Relaxed point defects in Sc3Hf3C5 (C2/m)

Each is one defect in a periodic cell, named by the atoms that it adds and removes. Nearby atoms may have rearranged, and its site needn't be the most stable one. Unless it was free, the lattice is the bulk crystal's, which may come from another functional.

O in place of one C atom (C29Hf18OSc18, net moment 5.1 μB), relaxed in r2SCAN:
66
Lattice="0 -9.9544 0 -8.6439 4.9772 -0.0022 -10.5241 14.9316 -10.8154" pbc="T T T"
C -16.327 8.337 -10.805
C -16.327 11.571 -10.805
Sc -12.501 8.211 -9.551
Sc -15.232 9.954 -9.573
Sc -9.464 9.954 -9.58
Sc -12.501 11.698 -9.551
Sc -15.377 13.194 -9.553
Sc -12.327 14.932 -9.601
Sc -15.377 16.669 -9.553
Sc -9.604 6.764 -9.529
Sc -9.604 13.145 -9.529
C -8.618 1.663 -8.02
C -11.481 3.332 -8.041
C -11.481 6.622 -8.041
C -14.373 8.287 -8.013
C -8.618 8.291 -8.02
C -14.373 11.621 -8.013
Hf -10.462 1.788 -6.757
Hf -7.577 3.186 -6.76
Hf -13.342 6.763 -6.766
Hf -7.577 6.768 -6.76
Hf -10.462 8.166 -6.757
Hf -13.342 13.145 -6.766
Hf -10.676 4.977 -6.672
Hf -13.56 9.954 -6.674
Hf -7.796 9.954 -6.675
C -6.705 -1.651 -5.404
C -6.705 1.651 -5.404
C -9.584 3.327 -5.409
C -12.464 4.977 -5.411
C -6.704 4.977 -5.406
C -9.584 6.627 -5.409
C -12.463 8.303 -5.413
C -9.584 9.954 -5.409
C -12.463 11.605 -5.413
Hf -5.826 -3.191 -4.052
Hf -11.372 0 -4.142
Hf -5.608 0 -4.143
Hf -8.706 1.788 -4.061
Hf -11.591 3.186 -4.057
Hf -5.826 3.191 -4.052
Hf -8.492 4.977 -4.145
Hf -11.591 6.768 -4.057
Hf -8.706 8.166 -4.061
C -4.795 -1.667 -2.804
C -10.55 1.663 -2.798
C -4.795 1.667 -2.804
C -7.687 3.332 -2.777
C -7.687 6.622 -2.777
C -10.55 8.291 -2.798
Sc -3.791 -6.714 -1.265
Sc -9.564 -3.19 -1.289
Sc -3.791 -3.24 -1.265
Sc -6.667 -1.743 -1.267
Sc -6.667 1.743 -1.267
Sc -9.564 3.19 -1.289
Sc -6.841 -4.977 -1.216
Sc -9.704 0 -1.238
Sc -3.936 0 -1.244
C 0 -6.644 0
C -2.885 -4.977 -0.002
C 0 -3.311 0
C -2.841 -1.617 -0.012
C -5.759 0 -0.001
O 0 0 0
C -2.841 1.617 -0.012
